Relaxed point defects in TiO2 (C2/m)

Each is one defect in a periodic cell, named by the atoms that it adds and removes. Nearby atoms may have rearranged, and its site needn't be the most stable one. Unless it was free, the lattice is the bulk crystal's, which may come from another functional.

Ti in place of one O atom (O159Ti81, charge +6), loosely relaxed in r2SCAN:
240
Lattice="-6.1099 9.368 -0.0114 -6.1099 -9.368 -0.0114 -3.7897 0 24.9264" pbc="T T T"
O -8.041 -5.618 -0.004
O -10.173 -0.012 -0.01
O -1.988 0.019 0.001
O -7.949 1.872 -0.009
O -8.047 5.641 -0.002
O -4.109 5.653 0.005
Ti -4.294 -1.962 1.649
Ti -7.851 -5.656 1.747
Ti -4.282 -5.643 1.722
Ti -7.819 -1.899 1.704
Ti -10.381 0.002 1.731
Ti -1.734 -0.002 1.75
Ti -7.838 1.944 1.743
Ti -4.31 1.961 1.686
Ti -7.853 5.648 1.766
Ti -4.284 5.656 1.754
O -12.179 -0.01 1.92
O -6.08 -5.718 1.992
O -6.071 5.715 1.989
O -6.063 -1.849 2.073
O -2.214 -1.841 2.131
O -6.074 1.844 2.135
O -8.227 3.772 2.142
O -3.981 -3.767 2.174
O -8.175 -3.748 2.224
O -9.938 -1.854 2.234
O -4.109 -0.002 2.176
O -9.986 1.856 2.189
O -2.219 1.852 2.173
O -3.956 3.776 2.208
O -8.121 -0.008 2.256
O -6.088 -3.786 4.031
Ti -4.347 -0.024 4.016
O -8.266 5.657 4.018
O -6.123 -7.571 4.099
O -8.261 -5.659 4.12
O -9.997 -3.723 4.111
O -9.98 0.011 4.088
O -2.25 -0.012 4.057
O -8.154 1.922 4.114
O -10.025 3.737 4.115
O -6.095 3.836 4.093
O -6.103 7.565 4.097
O -3.93 -1.86 4.193
Ti -7.908 0.15 4.2
O -4.007 1.821 4.222
Ti -7.87 -3.854 4.301
Ti -7.918 -7.541 4.416
Ti -4.323 -3.773 4.366
Ti -10.468 -1.863 4.383
O -8.11 -1.875 4.391
Ti -10.484 1.877 4.376
Ti -7.879 3.829 4.422
Ti -4.351 3.767 4.382
Ti -7.906 7.501 4.416
O -6.09 -0.3 4.728
O -7.901 -7.53 6.187
O -4.439 -3.683 6.206
O -7.593 -3.531 6.19
O -10.459 -1.881 6.218
Ti -7.176 -1.631 6.167
O -8.19 -0.095 6.151
O -10.458 1.877 6.208
O -7.882 3.832 6.196
O -4.339 3.811 6.213
O -7.892 7.492 6.187
O -6.052 -0.257 7.688
O -8.126 -1.843 7.87
Ti -7.907 -7.517 8.01
O -8.319 -5.627 8.03
Ti -4.257 -3.764 7.986
Ti -10.409 -1.857 7.994
O -2.377 -0.001 7.983
Ti -10.395 1.9 7.985
O -8.274 1.926 8.04
Ti -7.871 3.835 8.026
Ti -4.272 3.782 7.982
Ti -7.916 7.5 8.015
Ti -7.873 -3.837 8.137
Ti -7.914 0.177 8.145
O -8.355 5.658 8.107
O -9.927 -3.7 8.339
Ti -4.272 -0.001 8.311
O -3.959 1.879 8.295
O -9.987 3.75 8.338
O -3.907 -1.879 8.352
O -12.203 -1.829 8.438
O -9.91 0.004 8.358
O -12.213 1.826 8.436
O -6.066 -3.761 8.514
O -6.075 3.816 8.478
O -8.046 -7.538 10.089
O -8.008 -3.702 10.108
O -7.911 0.004 10.065
O -8.018 3.75 10.12
O -8.028 7.573 10.109
O -10.212 -1.855 10.217
O -4.208 0.009 10.2
O -10.23 1.871 10.225
O -4.123 -3.753 10.299
O -4.111 3.769 10.255
O -5.767 1.851 10.542
O -5.768 -5.627 10.578
O -5.752 -1.842 10.609
O -11.834 0.006 10.587
Ti -12.354 1.879 10.649
O -5.756 5.641 10.58
Ti -9.873 -3.715 10.702
Ti -6.208 -3.745 10.689
Ti -12.35 -1.859 10.656
Ti -3.733 -1.937 10.724
Ti -9.869 0.009 10.693
Ti -3.748 1.955 10.718
Ti -9.853 3.726 10.702
Ti -6.242 3.76 10.661
Ti -6.228 0 10.892
O -9.645 -3.727 12.424
O -3.544 -1.847 12.443
O -9.605 0.004 12.411
O -12.512 1.873 12.446
O -3.57 1.87 12.435
O -9.65 3.728 12.429
O -6.382 -3.741 12.478
O -12.504 -1.865 12.451
O -6.363 3.735 12.461
O -6.466 0.027 12.602
Ti -12.279 -1.868 14.24
Ti -12.278 1.875 14.235
O -10.259 -5.613 14.284
Ti -6.162 -3.751 14.272
Ti -9.798 -3.738 14.311
O -10.268 -1.865 14.281
Ti -3.687 -1.873 14.34
Ti -9.801 0.005 14.306
O -4.155 0.006 14.319
O -10.27 1.872 14.281
Ti -3.688 1.886 14.34
Ti -9.797 3.747 14.31
Ti -6.163 3.757 14.255
O -10.26 5.623 14.284
Ti -6.147 0.006 14.416
O -11.899 -3.743 14.614
O -11.901 0.004 14.611
O -11.898 3.749 14.618
O -8.004 -7.487 14.745
O -5.784 -1.876 14.66
O -5.784 1.888 14.665
O -7.998 3.749 14.748
O -8.001 -3.74 14.752
O -8.015 0.004 14.785
O -8.004 7.494 14.751
O -9.936 -3.738 16.392
O -3.824 -1.872 16.414
O -9.946 0.004 16.401
O -3.823 1.882 16.412
O -9.934 3.745 16.393
O -6.021 -3.749 16.515
O -12.136 -1.868 16.493
O -6.02 0.005 16.518
O -12.137 1.875 16.495
O -6.021 3.758 16.516
O -7.671 -5.619 16.805
O -7.669 -1.869 16.818
O -13.786 0.003 16.789
O -7.668 1.879 16.816
O -7.671 5.627 16.804
Ti -8.124 -7.491 16.885
Ti -11.786 -3.736 16.917
Ti -8.13 -3.746 16.878
Ti -11.794 0.004 16.916
Ti -8.147 0.004 16.887
Ti -5.676 1.9 16.948
Ti -11.785 3.742 16.92
Ti -8.129 3.752 16.88
Ti -8.126 7.498 16.888
Ti -5.677 -1.888 16.951
O -8.108 -7.499 18.715
O -8.104 -3.754 18.707
O -11.673 -3.735 18.693
O -5.557 -1.871 18.721
O -11.687 0.001 18.694
O -8.096 0.009 18.714
O -5.557 1.886 18.72
O -11.672 3.741 18.695
O -8.104 3.761 18.71
O -8.104 7.502 18.718
Ti -8.098 -7.498 20.49
Ti -8.095 -3.757 20.478
Ti -11.634 -3.748 20.516
Ti -11.637 0.009 20.515
Ti -8.095 0.01 20.481
Ti -5.524 1.879 20.548
Ti -11.637 3.757 20.521
Ti -8.099 3.767 20.483
Ti -8.1 7.5 20.494
Ti -5.526 -1.871 20.551
O -9.882 -7.498 20.826
O -9.881 -3.756 20.801
O -5.94 -3.744 20.847
O -9.882 0.01 20.789
O -12.048 1.878 20.847
O -9.883 3.766 20.806
O -9.883 7.502 20.827
O -7.756 -5.625 20.908
O -12.041 -1.869 20.855
O -7.759 -1.871 20.894
O -13.867 0.002 20.912
O -5.936 0.006 20.863
O -7.759 1.886 20.905
O -5.935 3.754 20.861
O -7.753 5.631 20.912
O -12.009 -3.745 22.743
O -5.9 -1.867 22.741
O -12.004 0.007 22.742
O -5.903 1.88 22.749
O -12.007 3.756 22.741
O -7.72 -3.748 22.78
O -13.825 -1.868 22.793
O -9.897 -1.871 22.842
O -7.728 0.008 22.785
O -13.822 1.875 22.796
O -7.722 3.759 22.797
O -9.895 -5.617 22.921
O -9.898 1.883 22.859
O -9.889 5.627 22.942
Ti -11.682 -1.868 23.045
Ti -8.119 -1.872 22.99
O -3.779 0.006 22.985
Ti -8.124 1.883 23.014
Ti -11.689 -5.615 23.09
Ti -8.111 -5.618 23.054
Ti -14.214 0.003 23.065
Ti -5.583 0.006 23.108
Ti -11.687 1.882 23.078
Ti -11.689 5.626 23.111
Ti -8.109 5.628 23.08
O -7.993 -1.901 24.845
O -7.922 -5.636 24.902
O -11.742 -1.878 24.894
O -8.012 1.921 24.879

Ti in place of one O atom (O159Ti81, charge +3, atomic moments summing to 0.9 μB), loosely relaxed in r2SCAN:
240
Lattice="-6.1099 9.368 -0.0114 -6.1099 -9.368 -0.0114 -3.7897 0 24.9264" pbc="T T T"
O -8.077 -5.662 -0.002
O -7.976 -1.824 0.002
O -2.049 0 0.005
O -7.975 1.824 0.003
O -8.077 5.662 -0.001
Ti -7.889 -5.673 1.801
Ti -4.316 -5.611 1.753
Ti -4.329 -1.877 1.773
Ti -1.874 0 1.811
Ti -4.328 1.877 1.773
Ti -4.315 5.612 1.752
Ti -7.888 5.673 1.802
Ti -7.887 -1.995 1.949
O -12.279 -0.003 1.869
Ti -7.887 1.995 1.949
O -6.107 -5.654 1.975
O -6.125 -1.764 2.027
Ti -10.52 0.001 1.979
O -6.124 1.768 2.027
O -6.106 5.654 1.975
O -8.281 -3.793 2.079
O -10.049 -1.864 2.146
O -2.197 -1.864 2.138
O -10.049 1.864 2.145
O -2.197 1.864 2.138
O -8.281 3.794 2.079
O -4.015 -3.74 2.178
O -3.981 0 2.17
O -4.014 3.74 2.177
O -10.018 0 3.941
O -8.235 -5.625 4.022
O -8.199 -1.835 3.952
O -2.138 0 4.032
O -8.199 1.835 3.952
O -8.235 5.625 4.021
O -6.092 -7.524 4.082
O -10.022 -3.738 4.072
O -6.113 -3.748 4.081
O -3.935 -1.874 4.102
O -6.103 0.001 4.141
O -3.935 1.874 4.101
O -10.022 3.739 4.072
O -6.113 3.749 4.082
O -6.093 7.524 4.082
Ti -7.896 -7.503 4.435
Ti -4.353 -3.735 4.385
Ti -10.461 -1.909 4.393
Ti -4.331 0 4.41
Ti -10.461 1.909 4.394
Ti -4.353 3.735 4.385
Ti -7.897 7.503 4.435
Ti -7.891 -3.783 4.454
Ti -7.855 0 4.532
Ti -7.891 3.783 4.454
O -7.871 -7.496 6.194
O -4.327 -3.76 6.206
O -7.881 -3.717 6.202
O -10.406 -1.827 6.196
O -4.308 0 6.223
O -10.406 1.827 6.196
O -7.881 3.718 6.202
O -4.327 3.76 6.206
O -7.872 7.496 6.194
O -7.895 0 6.262
Ti -7.864 -7.492 8.048
Ti -4.214 -3.749 7.997
Ti -10.32 -1.87 8.005
Ti -4.204 0 8.015
Ti -10.321 1.87 8.005
Ti -4.214 3.749 7.997
Ti -7.864 7.494 8.048
O -8.319 -5.616 8.088
Ti -7.863 -3.744 8.068
O -8.32 -1.871 8.124
Ti -7.86 0.001 8.129
O -2.204 0 8.113
O -8.32 1.872 8.124
Ti -7.863 3.747 8.068
O -8.319 5.616 8.088
O -9.975 -3.744 8.374
O -3.858 -1.877 8.389
O -9.974 0 8.405
O -3.858 1.877 8.389
O -9.975 3.744 8.374
O -6.059 -3.746 8.497
O -12.167 -1.876 8.477
O -6.053 0 8.515
O -12.167 1.876 8.477
O -6.059 3.745 8.497
O -7.992 -7.488 10.138
O -7.994 -3.749 10.146
O -7.994 3.749 10.145
O -7.992 7.488 10.138
O -7.991 0 10.172
O -4.101 -3.749 10.275
O -10.215 -1.875 10.263
O -4.095 0 10.282
O -10.215 1.875 10.263
O -4.101 3.749 10.275
O -5.734 -5.62 10.605
Ti -6.196 -3.747 10.639
Ti -12.311 -1.878 10.623
O -5.728 -1.874 10.611
O -11.85 0 10.595
Ti -12.311 1.876 10.623
O -5.728 1.874 10.611
Ti -6.196 3.746 10.639
O -5.734 5.619 10.604
Ti -9.836 -3.749 10.68
Ti -3.72 -1.878 10.69
Ti -9.849 0 10.682
Ti -6.184 -0.001 10.656
Ti -3.72 1.878 10.69
Ti -9.836 3.749 10.68
O -9.63 -3.747 12.433
O -3.512 -1.876 12.446
O -9.639 0 12.435
O -3.512 1.876 12.446
O -9.63 3.748 12.433
O -6.36 -3.746 12.476
O -12.476 -1.875 12.462
O -6.352 0 12.486
O -12.476 1.874 12.462
O -6.361 3.746 12.476
Ti -6.154 -3.745 14.233
Ti -12.266 -1.878 14.216
Ti -6.15 0 14.244
Ti -12.266 1.878 14.216
Ti -6.154 3.744 14.233
O -10.255 -5.62 14.308
Ti -9.784 -3.746 14.275
O -10.258 -1.873 14.303
Ti -3.675 -1.873 14.285
Ti -9.784 0.001 14.275
O -4.141 0 14.322
O -10.258 1.873 14.303
Ti -3.675 1.875 14.285
Ti -9.784 3.748 14.275
O -10.255 5.62 14.308
O -11.891 -3.748 14.637
O -11.892 0 14.643
O -11.891 3.748 14.637
O -5.774 -1.874 14.652
O -5.774 1.874 14.652
O -7.994 -7.494 14.768
O -7.993 -3.747 14.764
O -7.994 0 14.762
O -7.993 3.746 14.764
O -7.994 7.494 14.768
O -9.931 -3.746 16.41
O -3.819 -1.875 16.433
O -9.93 0 16.409
O -3.819 1.875 16.433
O -9.931 3.746 16.41
O -6.022 -3.749 16.531
O -12.13 -1.873 16.511
O -6.022 0 16.526
O -12.13 1.873 16.511
O -6.022 3.748 16.531
O -7.675 -5.624 16.812
O -7.671 -1.874 16.81
O -13.782 0 16.792
Ti -11.781 0 16.848
O -7.671 1.873 16.81
O -7.675 5.623 16.812
Ti -8.127 -7.495 16.866
Ti -11.779 -3.747 16.877
Ti -8.127 -3.748 16.87
Ti -5.669 -1.874 16.905
Ti -8.125 -0.001 16.868
Ti -5.669 1.874 16.905
Ti -11.779 3.747 16.877
Ti -8.127 3.745 16.87
Ti -8.127 7.493 16.866
O -8.087 -7.515 18.725
O -11.678 -3.73 18.678
O -8.121 -3.749 18.716
O -5.567 -1.867 18.701
O -11.669 0 18.67
O -8.13 0 18.714
O -5.567 1.866 18.701
O -11.678 3.73 18.678
O -8.121 3.749 18.716
O -8.087 7.514 18.725
Ti -11.657 0 20.441
Ti -8.137 -7.463 20.486
Ti -11.674 -3.793 20.473
Ti -8.134 -3.737 20.485
Ti -5.572 -1.861 20.508
Ti -8.131 0 20.481
Ti -5.572 1.861 20.508
Ti -8.134 3.736 20.485
Ti -11.674 3.794 20.473
Ti -8.137 7.462 20.486
O -9.912 -7.522 20.813
O -9.923 -3.779 20.805
O -5.968 -3.732 20.83
O -9.927 0 20.814
O -5.986 0 20.844
O -5.968 3.731 20.83
O -9.923 3.779 20.805
O -9.912 7.521 20.813
O -7.755 -5.623 20.888
O -12.037 -1.872 20.9
O -7.78 -1.873 20.879
O -13.854 0 20.942
O -12.037 1.872 20.901
O -7.78 1.872 20.879
O -7.756 5.623 20.888
O -12.052 -3.793 22.759
O -7.764 -3.75 22.777
O -13.87 -1.865 22.776
O -5.977 -1.865 22.76
O -7.777 0 22.789
O -13.87 1.865 22.776
O -5.977 1.865 22.76
O -7.764 3.749 22.777
O -12.052 3.793 22.76
O -9.93 -5.639 22.92
O -9.915 -1.894 22.865
Ti -14.369 0 22.906
O -9.915 1.894 22.865
O -9.93 5.639 22.921
Ti -11.679 -1.995 22.961
O -12.01 0 22.954
O -3.881 0 22.965
Ti -11.679 1.995 22.961
Ti -11.724 -5.661 23.142
Ti -8.154 -5.619 23.094
Ti -8.121 -1.891 23.095
Ti -8.121 1.891 23.095
Ti -8.155 5.618 23.094
Ti -11.724 5.661 23.143
Ti -5.714 0 23.156
O -7.946 -5.635 24.902
O -8.027 -1.883 24.911
O -14.032 0 24.902
Ti -12.241 0 24.879
O -8.026 1.883 24.911
O -7.945 5.634 24.902

Ti in place of one O atom (O159Ti81, charge +5, atomic moments summing to 0.9 μB), loosely relaxed in r2SCAN:
240
Lattice="-6.1099 9.368 -0.0114 -6.1099 -9.368 -0.0114 -3.7897 0 24.9264" pbc="T T T"
O -8.045 -5.625 0.002
O -7.961 -1.872 -0.014
O -10.187 -0.013 -0.014
O -1.978 0.02 -0.002
O -7.954 1.865 -0.001
O -8.042 5.634 0.001
O -4.113 5.65 -0.006
Ti -4.274 -5.646 1.719
Ti -4.283 -1.964 1.658
Ti -7.817 -1.889 1.735
Ti -10.373 0.003 1.737
Ti -4.301 1.959 1.686
Ti -4.27 5.652 1.747
Ti -7.847 -5.644 1.765
Ti -1.73 -0.002 1.753
Ti -7.833 1.919 1.765
Ti -7.843 5.639 1.777
O -12.177 -0.007 1.928
O -6.074 -5.71 1.98
O -6.063 5.703 1.985
O -6.054 -1.837 2.068
O -2.197 -1.845 2.125
O -6.065 1.825 2.126
O -8.221 3.763 2.138
O -3.972 -3.77 2.163
O -8.187 -3.749 2.199
O -9.959 -1.859 2.227
O -8.148 -0.007 2.245
O -4.081 -0.002 2.16
O -9.997 1.859 2.181
O -2.21 1.854 2.172
O -3.959 3.773 2.198
O -6.075 -3.798 4.009
Ti -4.328 -0.02 4.007
O -8.258 5.647 4.013
O -6.121 -7.559 4.096
O -8.259 -5.646 4.099
O -9.995 -3.723 4.111
O -10.002 0.011 4.075
O -2.245 -0.008 4.07
O -8.153 1.917 4.085
O -10.023 3.735 4.109
O -6.087 3.831 4.087
O -6.105 7.553 4.094
O -3.917 -1.87 4.155
O -4.003 1.83 4.199
Ti -7.854 -3.81 4.335
O -8.103 -1.877 4.303
Ti -7.924 0.112 4.263
Ti -7.912 -7.52 4.41
Ti -4.32 -3.776 4.364
Ti -10.469 -1.865 4.371
Ti -10.479 1.878 4.375
Ti -7.868 3.806 4.414
Ti -4.338 3.773 4.383
Ti -7.908 7.496 4.416
O -6.04 -0.299 4.743
O -8.204 -0.036 6.149
O -7.903 -7.514 6.185
O -4.44 -3.665 6.206
O -7.578 -3.538 6.193
O -10.449 -1.874 6.21
Ti -7.049 -1.572 6.156
O -10.464 1.882 6.206
O -7.877 3.821 6.193
O -4.34 3.807 6.213
O -7.897 7.485 6.186
O -6.024 -0.291 7.665
O -8.179 -1.848 7.905
Ti -7.911 -7.493 8.007
O -8.327 -5.614 8.038
Ti -4.253 -3.759 7.987
Ti -10.385 -1.857 7.985
O -2.374 0.001 7.974
Ti -10.393 1.905 7.986
Ti -7.872 3.815 8.021
Ti -4.263 3.788 7.985
Ti -7.907 7.496 8.018
Ti -7.866 -3.786 8.105
Ti -7.936 0.14 8.084
O -8.288 1.923 8.051
O -8.351 5.652 8.105
O -9.94 -3.705 8.348
Ti -4.262 -0.001 8.308
O -3.957 1.882 8.306
O -9.992 3.755 8.342
O -3.891 -1.884 8.378
O -12.196 -1.833 8.442
O -9.936 0.014 8.374
O -12.217 1.842 8.444
O -6.062 -3.752 8.529
O -6.077 3.807 8.487
O -8.05 -7.542 10.098
O -8.011 -3.709 10.12
O -7.919 0.005 10.053
O -8.021 3.754 10.13
O -8.024 7.575 10.117
O -10.212 -1.855 10.229
O -4.215 0.01 10.201
O -10.233 1.876 10.232
O -4.12 -3.753 10.307
O -4.113 3.767 10.264
O -5.771 1.852 10.547
O -5.769 -5.626 10.587
Ti -12.343 -1.857 10.648
O -5.755 -1.842 10.611
O -11.833 0.008 10.588
Ti -12.355 1.877 10.642
O -5.757 5.64 10.584
Ti -9.866 -3.715 10.699
Ti -6.219 -3.747 10.679
Ti -3.736 -1.937 10.717
Ti -9.856 0.011 10.682
Ti -3.753 1.953 10.718
Ti -9.855 3.729 10.703
Ti -6.245 3.762 10.655
Ti -6.247 -0.001 10.876
O -9.647 -3.729 12.428
O -3.546 -1.845 12.444
O -9.603 0.008 12.411
O -12.512 1.873 12.449
O -3.572 1.869 12.441
O -9.65 3.729 12.435
O -6.381 -3.74 12.482
O -12.498 -1.865 12.454
O -6.362 3.735 12.466
O -6.469 0.026 12.597
Ti -12.279 -1.867 14.236
Ti -12.279 1.875 14.231
O -10.26 -5.613 14.291
Ti -6.164 -3.751 14.267
Ti -9.799 -3.737 14.307
O -10.268 -1.864 14.285
Ti -3.688 -1.873 14.334
Ti -9.801 0.006 14.296
O -4.157 0.007 14.322
O -10.27 1.873 14.286
Ti -3.69 1.886 14.338
Ti -9.799 3.748 14.309
Ti -6.165 3.758 14.251
O -10.261 5.624 14.29
Ti -6.15 0.006 14.404
O -11.899 -3.742 14.617
O -11.901 0.004 14.612
O -11.899 3.749 14.621
O -8.005 -7.487 14.749
O -5.785 -1.875 14.661
O -5.786 1.888 14.666
O -8.003 -3.74 14.757
O -8.016 0.004 14.785
O -8 3.749 14.752
O -8.004 7.495 14.753
O -9.938 -3.737 16.397
O -3.826 -1.87 16.418
O -9.948 0.004 16.404
O -3.825 1.881 16.417
O -9.936 3.746 16.399
O -6.023 -3.748 16.521
O -12.137 -1.868 16.5
O -6.023 0.005 16.519
O -12.139 1.875 16.502
O -6.023 3.757 16.524
O -7.673 -5.618 16.808
O -7.671 -1.869 16.819
O -13.788 0.004 16.792
O -7.671 1.878 16.818
O -7.673 5.627 16.806
Ti -8.125 -7.491 16.886
Ti -11.787 -3.736 16.921
Ti -8.132 -3.745 16.879
Ti -11.794 0.004 16.919
Ti -8.149 0.004 16.886
Ti -5.677 1.898 16.949
Ti -11.786 3.743 16.924
Ti -8.13 3.752 16.88
Ti -8.127 7.498 16.887
Ti -5.677 -1.887 16.95
O -8.114 -7.498 18.716
O -8.11 -3.752 18.71
O -11.676 -3.735 18.698
O -5.56 -1.869 18.721
O -11.689 0.001 18.697
O -8.102 0.007 18.714
O -5.559 1.882 18.722
O -11.674 3.741 18.698
O -8.108 3.76 18.711
O -8.11 7.502 18.718
Ti -8.099 -7.499 20.49
Ti -8.097 -3.756 20.481
Ti -11.639 -3.746 20.524
Ti -11.642 0.007 20.521
Ti -8.098 0.008 20.483
Ti -11.64 3.752 20.528
Ti -8.099 3.764 20.484
Ti -8.101 7.5 20.493
Ti -5.53 -1.873 20.552
Ti -5.528 1.88 20.551
O -9.884 -7.497 20.826
O -9.884 -3.755 20.804
O -5.945 -3.746 20.842
O -12.049 -1.87 20.848
O -9.886 0.006 20.793
O -12.055 1.876 20.839
O -9.885 3.762 20.806
O -9.885 7.5 20.825
O -7.76 -5.626 20.906
O -7.763 -1.872 20.894
O -13.87 0.001 20.906
O -5.94 0.005 20.86
O -7.763 1.883 20.9
O -5.942 3.753 20.853
O -7.758 5.63 20.91
O -12.011 -3.746 22.744
O -5.904 -1.87 22.742
O -12.01 0.005 22.743
O -5.906 1.879 22.747
O -12.009 3.752 22.739
O -7.722 -3.749 22.778
O -13.828 -1.869 22.791
O -7.733 0.006 22.783
O -13.825 1.873 22.793
O -7.724 3.757 22.792
O -9.899 -5.618 22.923
O -9.904 -1.872 22.855
O -9.904 1.881 22.862
O -9.895 5.625 22.936
Ti -8.125 -1.873 23
O -3.784 0.005 22.974
Ti -8.129 1.881 23.017
Ti -11.695 -5.617 23.107
Ti -8.116 -5.62 23.054
Ti -11.691 -1.87 23.075
Ti -14.218 0.001 23.069
Ti -5.586 0.005 23.11
Ti -11.693 1.879 23.097
Ti -11.695 5.624 23.12
Ti -8.116 5.627 23.074
O -7.982 -1.903 24.848
O -7.918 -5.638 24.895
O -8.007 1.917 24.874
